Relaxed structures from a DFT study of In in place of Ga at the 180° domain wall on (21-30) in wurtzite GaN

They can include metastable forms and reference structures, such as a clean host or a free molecule. Learned potentials proposed many of the starting structures, and made any amorphous part.

The defect with the wall at one place (Ga107InN108), relaxed in r2SCAN+rVV10:
216
Lattice="10.3488 0 0 0 8.4054 0 -0.0001 2.9988 28.1843" pbc="T T T"
N 2.781 0.243 0.388
N 7.955 0.243 0.39
Ga 4.755 0.259 0.396
Ga 9.93 0.26 0.396
N 0.193 2.029 0.738
Ga 2.169 2.012 0.741
N 5.367 2.029 0.74
Ga 7.342 2.012 0.742
N 2.777 5.657 1.437
Ga 4.756 5.66 1.449
N 7.95 5.657 1.439
Ga 9.93 5.661 1.447
Ga 2.147 7.442 1.743
Ga 7.321 7.442 1.745
N 0.209 7.45 1.754
N 5.383 7.45 1.756
Ga 4.734 2.648 2.445
Ga 9.908 2.649 2.442
N 2.792 2.651 2.449
N 7.966 2.651 2.451
N 0.207 4.441 2.792
Ga 2.149 4.447 2.787
N 5.38 4.441 2.799
Ga 7.323 4.447 2.789
N 2.788 8.051 3.482
Ga 4.735 8.054 3.49
N 7.962 8.052 3.483
Ga 9.909 8.054 3.486
N 0.202 1.446 3.827
Ga 2.15 1.443 3.832
N 5.376 1.447 3.833
Ga 7.324 1.444 3.834
N 2.79 5.047 4.522
Ga 4.736 5.047 4.53
N 7.963 5.047 4.525
Ga 9.91 5.048 4.521
N 0.203 6.847 4.862
Ga 2.152 6.848 4.864
N 5.377 6.848 4.868
Ga 7.326 6.849 4.866
N 2.791 2.045 5.561
Ga 4.739 2.045 5.565
N 7.964 2.046 5.563
Ga 9.913 2.045 5.557
N 0.205 3.844 5.894
Ga 2.153 3.846 5.904
N 5.377 3.845 5.912
Ga 7.325 3.846 5.909
N 2.791 7.448 6.598
Ga 4.74 7.448 6.603
N 7.965 7.449 6.6
Ga 9.914 7.448 6.595
N 0.205 0.841 6.938
Ga 2.153 0.843 6.945
Ga 7.327 0.844 6.948
N 5.378 0.843 6.95
N 2.795 4.446 7.635
Ga 4.743 4.446 7.647
N 7.964 4.448 7.642
Ga 9.914 4.447 7.621
N 0.205 6.243 7.973
Ga 2.152 6.245 7.978
N 5.378 6.249 7.988
Ga 7.324 6.248 7.982
N 2.792 1.441 8.677
Ga 4.741 1.446 8.682
N 7.969 1.443 8.68
Ga 9.918 1.445 8.667
N 0.207 3.248 8.991
Ga 2.154 3.242 9.013
N 5.382 3.243 9.032
Ga 7.327 3.242 9.023
N 2.797 6.847 9.711
Ga 4.739 6.847 9.726
Ga 9.914 6.838 9.708
N 7.971 6.854 9.715
N 0.211 8.625 10.034
Ga 2.153 8.639 10.062
N 5.385 8.644 10.067
Ga 7.325 8.648 10.068
N 2.814 3.851 10.741
Ga 9.916 3.862 10.72
Ga 4.749 3.856 10.772
N 7.976 3.85 10.76
N 0.193 5.644 11.079
Ga 2.174 5.633 11.069
N 5.368 5.643 11.083
Ga 7.347 5.641 11.072
Ga 9.933 9.267 11.734
N 2.797 9.248 11.766
Ga 4.769 9.28 11.782
N 7.958 9.27 11.776
N 0.247 2.61 11.979
Ga 2.209 2.621 12.091
N 5.382 2.65 12.139
Ga 7.353 2.638 12.129
N 2.234 6.245 12.915
Ga 0.258 6.307 12.913
Ga 5.432 6.271 12.923
N 7.4 6.266 12.912
Ga 2.845 8.019 13.27
N 4.818 8.038 13.277
Ga 8.025 8.031 13.274
N 10.003 8.077 13.265
N 2.354 3.234 13.928
In 0.173 3.25 13.977
Ga 5.434 3.257 13.986
N 7.446 3.257 13.983
Ga 2.885 5.04 14.271
N 4.826 5.058 14.295
Ga 8.001 5.083 14.298
N 9.922 5.215 14.325
Ga 0.274 8.617 15.011
N 2.219 8.647 14.988
Ga 5.449 8.64 14.988
N 7.385 8.634 14.992
Ga 2.882 2.036 15.325
N 4.828 2.035 15.348
Ga 7.997 2.022 15.371
N 9.921 1.933 15.475
N 2.226 5.638 16.017
Ga 5.442 5.653 16.044
N 7.383 5.651 16.049
Ga 0.277 5.668 16.061
Ga 2.858 7.442 16.378
Ga 8.035 7.445 16.391
N 9.981 7.445 16.416
N 4.803 7.451 16.384
Ga 0.274 2.624 17.125
N 2.223 2.635 17.064
Ga 5.442 2.643 17.089
N 7.382 2.644 17.098
Ga 2.854 4.441 17.411
N 4.801 4.445 17.419
Ga 8.031 4.444 17.421
N 9.984 4.436 17.421
N 2.22 8.044 18.112
Ga 5.444 8.048 18.116
Ga 0.271 8.051 18.135
N 7.393 8.05 18.119
Ga 2.858 9.845 18.46
N 4.804 9.846 18.468
Ga 8.033 9.848 18.476
N 9.98 9.842 18.506
N 2.219 5.042 19.147
Ga 0.27 5.043 19.158
Ga 5.446 5.044 19.152
N 7.395 5.045 19.155
Ga 2.859 6.843 19.498
N 4.808 6.845 19.5
Ga 8.033 6.846 19.503
N 9.981 6.841 19.51
Ga 0.274 10.448 20.221
N 2.223 10.448 20.195
Ga 5.445 10.448 20.199
N 7.393 10.449 20.205
Ga 2.86 3.844 20.535
N 4.808 3.844 20.538
Ga 8.034 3.844 20.541
N 9.982 3.845 20.545
Ga 0.273 7.444 21.239
N 2.222 7.445 21.23
Ga 5.447 7.446 21.233
N 7.396 7.447 21.235
Ga 2.861 9.245 21.58
N 4.809 9.245 21.582
Ga 8.035 9.246 21.586
N 9.983 9.242 21.595
Ga 0.274 4.445 22.275
N 2.223 4.445 22.268
Ga 5.448 4.444 22.27
N 7.396 4.445 22.272
Ga 2.862 6.245 22.616
N 4.81 6.244 22.617
Ga 8.036 6.245 22.619
N 9.984 6.243 22.622
Ga 0.274 9.846 23.323
N 2.224 9.847 23.313
Ga 5.448 9.847 23.315
N 7.397 9.848 23.317
Ga 2.864 3.244 23.649
N 4.811 3.244 23.654
Ga 8.039 3.244 23.652
N 9.986 3.244 23.657
N 2.225 6.843 24.348
Ga 5.451 6.847 24.347
N 7.398 6.843 24.35
Ga 0.277 6.847 24.35
Ga 2.866 8.641 24.691
N 4.812 8.644 24.698
Ga 8.04 8.641 24.694
N 9.987 8.643 24.703
Ga 0.277 3.844 25.392
N 2.22 3.85 25.381
Ga 5.452 3.844 25.39
N 7.394 3.85 25.383
Ga 2.867 5.641 25.735
N 4.808 5.639 25.73
Ga 8.041 5.641 25.737
N 9.983 5.639 25.731
N 2.218 9.246 26.424
N 7.391 9.246 26.426
Ga 0.279 9.254 26.438
Ga 5.453 9.254 26.436
Ga 2.845 11.035 26.73
N 4.824 11.039 26.741
Ga 8.019 11.035 26.732
N 9.998 11.039 26.742
Ga 0.258 6.279 27.439
N 2.234 6.261 27.44
Ga 5.432 6.278 27.439
N 7.407 6.261 27.441
Ga 2.846 8.031 27.784
N 4.82 8.047 27.791
Ga 8.018 8.031 27.785
N 9.993 8.046 27.791

The defect with the wall at one place (Ga107InN108), relaxed in r2SCAN+rVV10:
216
Lattice="10.3488 0 0 0 8.4054 0 -0.0001 2.9988 28.1843" pbc="T T T"
N 2.781 0.243 0.389
N 7.955 0.244 0.39
Ga 4.755 0.259 0.396
Ga 9.93 0.26 0.396
N 0.193 2.029 0.739
Ga 2.169 2.012 0.741
N 5.367 2.029 0.74
Ga 7.342 2.012 0.742
N 2.777 5.657 1.437
Ga 4.755 5.661 1.449
N 7.95 5.657 1.438
Ga 9.93 5.662 1.446
Ga 2.147 7.442 1.744
Ga 7.321 7.442 1.744
N 0.209 7.45 1.754
N 5.383 7.45 1.756
Ga 4.733 2.649 2.445
Ga 9.907 2.649 2.442
N 2.792 2.651 2.45
N 7.966 2.651 2.451
N 0.206 4.441 2.792
Ga 2.149 4.447 2.787
N 5.38 4.441 2.798
Ga 7.322 4.447 2.788
N 2.787 8.051 3.482
Ga 4.734 8.055 3.49
N 7.962 8.052 3.483
Ga 9.908 8.054 3.487
N 0.201 1.446 3.828
Ga 2.149 1.443 3.832
N 5.375 1.447 3.833
Ga 7.323 1.443 3.833
N 2.789 5.048 4.521
Ga 4.735 5.048 4.529
N 7.962 5.048 4.523
Ga 9.909 5.048 4.52
N 0.202 6.848 4.864
Ga 2.152 6.849 4.866
N 5.376 6.848 4.869
Ga 7.325 6.849 4.866
N 2.79 2.045 5.562
Ga 4.738 2.045 5.565
N 7.963 2.046 5.564
Ga 9.912 2.044 5.558
N 0.203 3.844 5.892
Ga 2.152 3.847 5.902
N 5.376 3.846 5.909
Ga 7.324 3.847 5.906
N 2.789 7.449 6.6
Ga 4.738 7.45 6.603
Ga 9.913 7.449 6.596
N 7.964 7.45 6.599
N 0.203 0.843 6.94
Ga 2.152 0.844 6.947
Ga 7.326 0.845 6.949
N 5.377 0.845 6.951
N 2.793 4.447 7.632
Ga 4.74 4.447 7.641
N 7.963 4.448 7.637
Ga 9.911 4.447 7.616
N 0.203 6.24 7.975
Ga 2.152 6.244 7.983
N 5.376 6.248 7.988
Ga 7.324 6.249 7.983
N 2.791 1.444 8.681
Ga 4.741 1.445 8.686
N 7.967 1.446 8.682
Ga 9.918 1.444 8.673
Ga 2.152 3.249 9.012
N 5.38 3.247 9.027
Ga 7.325 3.246 9.02
N 0.205 3.251 8.987
N 2.788 6.84 9.717
N 7.964 6.847 9.715
Ga 9.912 6.838 9.704
Ga 4.736 6.851 9.719
N 0.204 8.626 10.04
Ga 2.151 8.638 10.057
N 5.379 8.649 10.071
Ga 7.324 8.646 10.061
N 2.807 3.86 10.738
Ga 9.914 3.857 10.714
Ga 4.746 3.851 10.764
N 7.97 3.857 10.754
N 0.202 5.648 11.111
Ga 2.149 5.645 11.116
N 5.378 5.648 11.105
Ga 7.317 5.65 11.102
N 2.81 9.231 11.79
Ga 9.913 9.24 11.768
Ga 4.744 9.258 11.812
N 7.973 9.253 11.8
N 0.24 2.598 11.965
Ga 2.208 2.623 12.077
N 5.375 2.643 12.127
Ga 7.351 2.641 12.113
N 2.784 6.262 12.825
Ga 4.763 6.285 12.819
N 7.929 6.277 12.807
Ga 9.906 6.328 12.809
Ga 2.171 8.037 13.166
Ga 7.334 8.049 13.166
N 0.195 8.085 13.171
N 5.362 8.058 13.178
N 2.349 3.225 13.918
N 7.442 3.248 13.971
In 0.172 3.253 13.958
Ga 5.436 3.26 13.971
Ga 2.869 5.011 14.311
N 4.849 5.043 14.315
Ga 7.98 5.061 14.326
N 9.939 5.195 14.358
Ga 0.255 8.621 15.048
N 2.236 8.648 15.014
N 7.398 8.637 15.019
Ga 5.425 8.65 15.029
Ga 2.882 2.028 15.318
N 4.824 2.043 15.343
Ga 8 2.015 15.363
N 9.92 1.942 15.468
N 2.226 5.639 16.026
Ga 5.445 5.651 16.038
Ga 0.282 5.666 16.064
N 7.38 5.655 16.054
Ga 2.86 7.442 16.375
N 4.8 7.443 16.388
Ga 8.038 7.446 16.386
N 9.979 7.438 16.424
Ga 0.277 2.628 17.122
N 2.226 2.637 17.061
Ga 5.444 2.648 17.087
N 7.385 2.647 17.093
Ga 2.859 4.437 17.419
N 4.804 4.446 17.423
Ga 8.036 4.442 17.425
N 9.986 4.436 17.427
N 2.222 8.042 18.114
Ga 5.449 8.047 18.12
N 7.396 8.049 18.121
Ga 0.275 8.051 18.142
Ga 2.859 9.844 18.457
N 4.807 9.846 18.464
Ga 8.034 9.848 18.472
N 9.982 9.843 18.503
Ga 0.272 5.042 19.162
N 2.221 5.043 19.151
Ga 5.449 5.044 19.154
N 7.398 5.046 19.157
Ga 2.861 6.844 19.5
N 4.81 6.844 19.502
Ga 8.035 6.846 19.504
N 9.984 6.84 19.513
Ga 0.276 10.448 20.219
N 2.225 10.447 20.194
Ga 5.447 10.447 20.197
N 7.395 10.449 20.203
Ga 2.862 3.843 20.537
N 4.811 3.844 20.538
Ga 8.036 3.844 20.542
N 9.984 3.844 20.548
Ga 0.275 7.444 21.242
N 2.224 7.445 21.233
Ga 5.449 7.446 21.234
N 7.398 7.447 21.236
Ga 2.863 9.245 21.579
N 4.811 9.246 21.581
Ga 8.036 9.246 21.584
N 9.985 9.243 21.594
Ga 0.276 4.445 22.277
N 2.224 4.444 22.269
Ga 5.45 4.443 22.271
N 7.398 4.445 22.273
Ga 2.864 6.244 22.617
N 4.812 6.244 22.617
Ga 8.037 6.245 22.619
N 9.986 6.243 22.624
Ga 0.275 9.846 23.322
N 2.225 9.847 23.313
Ga 5.449 9.847 23.315
N 7.398 9.848 23.316
Ga 2.866 3.243 23.65
N 4.813 3.244 23.655
Ga 8.04 3.243 23.652
N 9.987 3.243 23.659
N 2.226 6.843 24.349
Ga 5.452 6.847 24.347
Ga 0.278 6.847 24.351
N 7.4 6.843 24.35
Ga 2.868 8.641 24.691
N 4.814 8.644 24.698
Ga 8.041 8.641 24.693
N 9.988 8.643 24.703
Ga 0.278 3.844 25.393
N 2.221 3.85 25.382
Ga 5.453 3.844 25.391
N 7.395 3.85 25.383
Ga 2.868 5.641 25.736
N 4.809 5.639 25.73
Ga 8.042 5.641 25.737
N 9.983 5.639 25.732
N 2.218 9.246 26.424
N 7.392 9.246 26.426
Ga 0.28 9.254 26.438
Ga 5.454 9.254 26.436
Ga 2.846 11.035 26.731
N 4.825 11.039 26.742
Ga 8.02 11.035 26.732
N 9.999 11.039 26.743
Ga 0.258 6.279 27.439
N 2.234 6.261 27.441
Ga 5.432 6.278 27.439
N 7.408 6.261 27.442
Ga 2.846 8.031 27.783
N 4.821 8.047 27.791
Ga 8.019 8.031 27.784
N 9.994 8.047 27.791

The defect with the wall at one place (Ga107InN108), relaxed in r2SCAN+rVV10:
216
Lattice="10.3488 0 0 0 8.4054 0 -0.0001 2.9988 28.1843" pbc="T T T"
N 2.785 0.243 0.391
N 7.958 0.243 0.392
Ga 4.76 0.259 0.399
Ga 9.933 0.259 0.398
N 0.197 2.029 0.74
Ga 2.172 2.012 0.743
N 5.371 2.029 0.742
Ga 7.346 2.012 0.744
N 2.78 5.657 1.439
N 7.954 5.657 1.441
Ga 9.933 5.661 1.449
Ga 4.759 5.661 1.451
Ga 2.151 7.442 1.746
Ga 7.325 7.442 1.747
N 0.212 7.45 1.757
N 5.386 7.45 1.759
Ga 4.737 2.649 2.446
Ga 9.911 2.649 2.444
N 2.795 2.651 2.452
N 7.97 2.651 2.453
N 0.21 4.441 2.795
Ga 2.152 4.447 2.789
N 5.383 4.441 2.8
Ga 7.326 4.447 2.791
N 2.791 8.052 3.485
Ga 4.737 8.055 3.493
N 7.965 8.052 3.486
Ga 9.912 8.055 3.49
N 0.204 1.447 3.829
Ga 2.152 1.444 3.834
N 5.379 1.448 3.834
Ga 7.326 1.444 3.836
N 2.792 5.048 4.524
Ga 4.739 5.048 4.531
N 7.965 5.047 4.527
Ga 9.912 5.049 4.523
N 0.205 6.848 4.866
Ga 2.155 6.849 4.868
N 5.379 6.849 4.871
Ga 7.329 6.849 4.87
N 2.793 2.048 5.564
Ga 4.741 2.046 5.565
N 7.966 2.047 5.566
Ga 9.915 2.046 5.559
N 0.206 3.845 5.896
Ga 2.155 3.848 5.906
N 5.38 3.847 5.911
Ga 7.327 3.847 5.911
N 7.966 7.449 6.605
Ga 9.916 7.449 6.599
N 2.792 7.451 6.602
Ga 4.741 7.45 6.605
N 0.206 0.844 6.94
Ga 2.155 0.846 6.947
N 5.38 0.846 6.95
Ga 7.328 0.845 6.95
Ga 4.743 4.449 7.642
N 7.965 4.447 7.644
Ga 9.914 4.449 7.62
N 2.795 4.45 7.636
N 0.206 6.243 7.978
Ga 2.155 6.248 7.986
N 5.379 6.249 7.991
Ga 7.327 6.248 7.99
N 2.792 1.449 8.68
Ga 4.742 1.447 8.682
N 7.969 1.445 8.683
Ga 9.919 1.444 8.67
N 5.383 3.247 9.026
Ga 7.33 3.245 9.03
N 0.206 3.251 8.991
Ga 2.154 3.252 9.018
N 2.793 6.849 9.72
Ga 4.743 6.85 9.725
N 7.967 6.845 9.726
Ga 9.916 6.839 9.71
N 0.206 8.632 10.039
Ga 2.152 8.648 10.058
Ga 7.327 8.648 10.064
N 5.381 8.652 10.066
N 2.805 3.863 10.743
Ga 9.914 3.858 10.713
N 7.963 3.84 10.771
Ga 4.746 3.858 10.753
Ga 7.328 5.643 11.111
N 0.2 5.652 11.113
Ga 2.15 5.652 11.106
N 5.383 5.653 11.114
N 2.808 9.248 11.79
Ga 4.744 9.247 11.803
Ga 9.912 9.241 11.763
N 7.967 9.253 11.801
N 0.265 2.602 11.983
Ga 2.188 2.643 12.111
N 5.359 2.647 12.144
Ga 7.303 2.637 12.16
N 2.808 6.268 12.833
Ga 9.908 6.302 12.846
N 7.967 6.239 12.854
Ga 4.741 6.267 12.851
Ga 7.345 8.037 13.162
N 0.187 8.085 13.16
Ga 2.167 8.053 13.153
N 5.368 8.05 13.166
N 7.837 3.228 13.904
N 2.744 3.268 13.862
Ga 4.75 3.28 13.866
In 10.014 3.271 13.868
Ga 7.317 5.029 14.219
Ga 2.209 5.081 14.224
N 5.337 5.061 14.224
N 0.252 5.218 14.244
Ga 0.254 8.621 15.037
N 2.229 8.641 15.008
N 7.396 8.623 15.015
Ga 5.425 8.662 15.012
Ga 2.834 2.013 15.361
N 4.808 2.032 15.357
Ga 7.985 1.986 15.391
N 9.949 1.932 15.483
N 7.403 5.644 16.062
Ga 0.288 5.675 16.108
N 2.268 5.655 16.082
Ga 5.422 5.66 16.075
Ga 2.873 7.449 16.38
Ga 8.038 7.427 16.376
N 9.976 7.437 16.417
N 4.807 7.455 16.383
Ga 0.278 2.626 17.122
N 2.221 2.644 17.081
Ga 5.446 2.644 17.073
N 7.384 2.641 17.097
Ga 2.872 4.438 17.429
N 4.812 4.437 17.429
Ga 8.038 4.438 17.415
N 9.986 4.431 17.429
N 2.225 8.05 18.118
N 7.402 8.044 18.116
Ga 0.277 8.054 18.139
Ga 5.457 8.052 18.12
Ga 2.866 9.845 18.47
N 4.812 9.848 18.465
Ga 8.037 9.841 18.476
N 9.984 9.842 18.507
Ga 0.279 5.04 19.167
N 2.226 5.041 19.161
Ga 5.458 5.043 19.16
N 7.405 5.04 19.155
Ga 2.864 6.844 19.5
N 4.815 6.843 19.498
Ga 8.039 6.842 19.501
N 9.989 6.839 19.51
Ga 0.28 10.446 20.222
N 2.229 10.449 20.202
Ga 5.452 10.447 20.198
N 7.399 10.446 20.204
Ga 2.867 3.844 20.544
N 4.815 3.843 20.542
Ga 8.04 3.841 20.542
N 9.989 3.842 20.55
Ga 0.279 7.443 21.241
N 2.228 7.445 21.234
Ga 5.453 7.444 21.233
N 7.402 7.444 21.234
Ga 2.868 9.244 21.584
N 4.816 9.245 21.582
Ga 8.04 9.243 21.586
N 9.989 9.241 21.597
Ga 0.28 4.443 22.279
N 2.228 4.444 22.276
Ga 5.455 4.442 22.274
N 7.403 4.443 22.274
Ga 2.868 6.244 22.619
N 4.816 6.243 22.618
Ga 8.041 6.243 22.619
N 9.99 6.242 22.624
Ga 0.279 9.845 23.325
N 2.229 9.847 23.317
Ga 5.453 9.846 23.316
N 7.403 9.846 23.318
Ga 2.87 3.242 23.655
N 4.817 3.243 23.657
Ga 8.044 3.242 23.654
N 9.991 3.242 23.661
Ga 5.456 6.846 24.348
Ga 0.282 6.846 24.352
N 2.23 6.843 24.351
N 7.404 6.842 24.351
Ga 2.872 8.64 24.694
N 4.818 8.643 24.7
Ga 8.045 8.64 24.695
N 9.992 8.642 24.705
Ga 0.282 3.843 25.395
N 2.225 3.849 25.385
Ga 5.457 3.843 25.393
N 7.399 3.849 25.385
Ga 2.872 5.641 25.738
N 4.813 5.639 25.731
Ga 8.046 5.641 25.738
N 9.987 5.638 25.733
N 2.222 9.245 26.427
N 7.396 9.245 26.428
Ga 0.283 9.253 26.441
Ga 5.457 9.253 26.438
Ga 2.849 11.034 26.734
N 4.829 11.038 26.744
Ga 8.023 11.034 26.734
N 10.003 11.038 26.745
Ga 0.262 6.278 27.441
N 2.238 6.261 27.442
Ga 5.436 6.278 27.44
N 7.412 6.26 27.443
Ga 2.85 8.031 27.786
N 4.824 8.047 27.793
Ga 8.023 8.03 27.787
N 9.997 8.046 27.793

The defect with the wall at one place (Ga107InN108), relaxed in r2SCAN+rVV10:
216
Lattice="10.3488 0 0 0 8.4054 0 -0.0001 2.9988 28.1843" pbc="T T T"
N 2.784 0.243 0.392
N 7.958 0.243 0.391
Ga 4.759 0.26 0.399
Ga 9.933 0.26 0.398
N 0.196 2.029 0.741
Ga 2.172 2.012 0.744
N 5.37 2.03 0.743
Ga 7.346 2.011 0.744
N 2.779 5.657 1.441
N 7.952 5.656 1.44
Ga 9.932 5.661 1.449
Ga 4.758 5.661 1.452
Ga 2.149 7.442 1.746
Ga 7.324 7.442 1.746
N 0.211 7.45 1.757
N 5.385 7.451 1.759
Ga 4.735 2.649 2.447
Ga 9.909 2.649 2.445
N 2.793 2.651 2.453
N 7.968 2.651 2.453
N 0.207 4.441 2.796
Ga 2.15 4.447 2.791
N 5.381 4.441 2.801
Ga 7.324 4.447 2.791
N 2.788 8.051 3.485
Ga 4.734 8.055 3.493
N 7.962 8.051 3.485
Ga 9.909 8.054 3.489
N 0.201 1.446 3.831
Ga 2.149 1.443 3.835
N 5.375 1.447 3.835
Ga 7.323 1.443 3.835
N 2.788 5.047 4.527
Ga 4.734 5.047 4.532
N 7.962 5.047 4.527
Ga 9.909 5.048 4.524
N 0.201 6.847 4.866
Ga 2.151 6.849 4.868
N 5.375 6.848 4.872
Ga 7.325 6.849 4.868
N 2.788 2.046 5.566
Ga 4.736 2.045 5.567
N 7.962 2.046 5.566
Ga 9.91 2.045 5.56
N 0.201 3.845 5.899
Ga 2.149 3.847 5.909
N 5.374 3.845 5.912
Ga 7.322 3.846 5.909
N 2.787 7.449 6.603
Ga 4.735 7.449 6.604
N 7.961 7.449 6.603
Ga 9.91 7.449 6.598
N 0.2 0.843 6.942
Ga 2.149 0.845 6.95
Ga 7.323 0.844 6.95
N 5.374 0.844 6.953
N 2.788 4.447 7.64
Ga 4.735 4.447 7.644
N 7.959 4.447 7.641
Ga 9.908 4.447 7.624
N 0.2 6.243 7.977
Ga 2.149 6.247 7.985
N 5.373 6.248 7.989
Ga 7.321 6.247 7.986
N 2.785 1.446 8.683
Ga 4.734 1.446 8.685
N 7.961 1.445 8.682
Ga 9.911 1.444 8.673
N 0.198 3.249 8.998
Ga 2.146 3.248 9.024
N 5.374 3.247 9.03
Ga 7.322 3.246 9.025
N 2.786 6.847 9.718
Ga 4.734 6.847 9.722
N 7.96 6.846 9.719
Ga 9.908 6.839 9.707
N 0.198 8.632 10.044
Ga 2.146 8.646 10.065
N 5.373 8.648 10.069
Ga 7.321 8.646 10.065
Ga 9.909 3.852 10.725
N 7.956 3.845 10.764
N 2.79 3.858 10.753
Ga 4.732 3.854 10.76
Ga 7.32 5.648 11.104
N 0.192 5.652 11.107
Ga 2.142 5.652 11.106
N 5.374 5.652 11.112
N 2.791 9.237 11.799
Ga 4.731 9.244 11.8
N 7.955 9.25 11.8
Ga 9.906 9.244 11.765
N 0.245 2.61 12.015
Ga 2.171 2.636 12.124
N 5.338 2.645 12.15
Ga 7.28 2.636 12.13
N 2.794 6.266 12.831
Ga 4.73 6.259 12.845
N 7.959 6.252 12.842
Ga 9.906 6.289 12.838
N 0.196 8.082 13.183
Ga 2.14 8.054 13.197
N 5.383 8.051 13.192
Ga 7.323 8.05 13.197
N 2.764 3.243 13.892
N 7.809 3.239 13.887
Ga 4.719 3.253 13.904
In 9.913 3.253 13.911
Ga 2.199 5.067 14.211
N 5.317 5.055 14.219
Ga 7.291 5.051 14.194
N 0.239 5.194 14.232
N 2.788 8.645 14.908
Ga 9.933 8.64 14.93
Ga 4.755 8.67 14.907
N 7.95 8.656 14.914
Ga 2.2 2.012 15.286
N 5.325 2.043 15.279
Ga 7.295 2.008 15.265
N 0.246 1.94 15.379
N 7.4 5.637 16.044
N 2.263 5.644 16.07
Ga 0.288 5.682 16.09
Ga 5.423 5.662 16.065
Ga 2.858 7.418 16.414
N 4.833 7.439 16.409
Ga 8.013 7.405 16.409
N 9.984 7.424 16.435
N 7.41 2.642 17.099
N 2.271 2.656 17.123
Ga 5.426 2.655 17.124
Ga 0.292 2.641 17.163
Ga 2.885 4.441 17.428
N 4.82 4.449 17.432
Ga 8.048 4.429 17.398
N 9.992 4.436 17.42
N 7.404 8.049 18.12
Ga 0.285 8.055 18.126
N 2.228 8.054 18.123
Ga 5.465 8.05 18.118
Ga 2.88 9.845 18.475
N 4.82 9.84 18.479
Ga 8.046 9.847 18.459
N 9.988 9.839 18.501
N 7.416 5.043 19.145
Ga 0.286 5.048 19.162
N 2.234 5.049 19.161
Ga 5.47 5.051 19.163
Ga 2.873 6.846 19.507
N 4.822 6.848 19.505
Ga 8.05 6.842 19.503
N 9.997 6.845 19.509
Ga 0.288 10.446 20.222
N 2.235 10.448 20.207
Ga 5.465 10.448 20.207
N 7.41 10.446 20.198
Ga 2.873 3.845 20.542
N 4.823 3.845 20.54
Ga 8.048 3.843 20.535
N 9.997 3.844 20.543
Ga 0.286 7.445 21.24
N 2.235 7.448 21.238
Ga 5.46 7.447 21.236
N 7.409 7.446 21.233
Ga 2.874 9.247 21.588
N 4.822 9.246 21.587
Ga 8.047 9.246 21.582
N 9.995 9.243 21.595
Ga 0.286 4.445 22.276
N 2.235 4.445 22.274
Ga 5.46 4.444 22.274
N 7.409 4.444 22.269
Ga 2.873 6.245 22.621
N 4.822 6.244 22.62
Ga 8.047 6.244 22.618
N 9.995 6.243 22.622
Ga 0.284 9.846 23.324
N 2.234 9.848 23.32
Ga 5.459 9.847 23.32
N 7.408 9.847 23.316
Ga 2.874 3.244 23.655
N 4.822 3.244 23.657
Ga 8.049 3.243 23.651
N 9.996 3.244 23.658
N 7.408 6.843 24.35
Ga 0.285 6.847 24.352
N 2.233 6.843 24.352
Ga 5.46 6.847 24.35
Ga 2.875 8.641 24.696
N 4.821 8.644 24.701
Ga 8.049 8.641 24.694
N 9.995 8.643 24.704
Ga 0.285 3.844 25.394
N 2.228 3.85 25.385
Ga 5.46 3.844 25.394
N 7.402 3.849 25.383
Ga 2.874 5.641 25.739
N 4.816 5.64 25.732
Ga 8.049 5.641 25.738
N 9.99 5.639 25.733
N 2.224 9.245 26.428
N 7.398 9.245 26.427
Ga 0.285 9.254 26.441
Ga 5.46 9.254 26.44
Ga 2.851 11.035 26.734
N 4.831 11.04 26.745
Ga 8.025 11.035 26.733
N 10.004 11.039 26.744
Ga 0.263 6.279 27.441
N 2.239 6.261 27.444
Ga 5.437 6.279 27.441
N 7.413 6.26 27.442
Ga 2.85 8.031 27.787
N 4.825 8.047 27.795
Ga 8.024 8.03 27.786
N 9.998 8.047 27.794
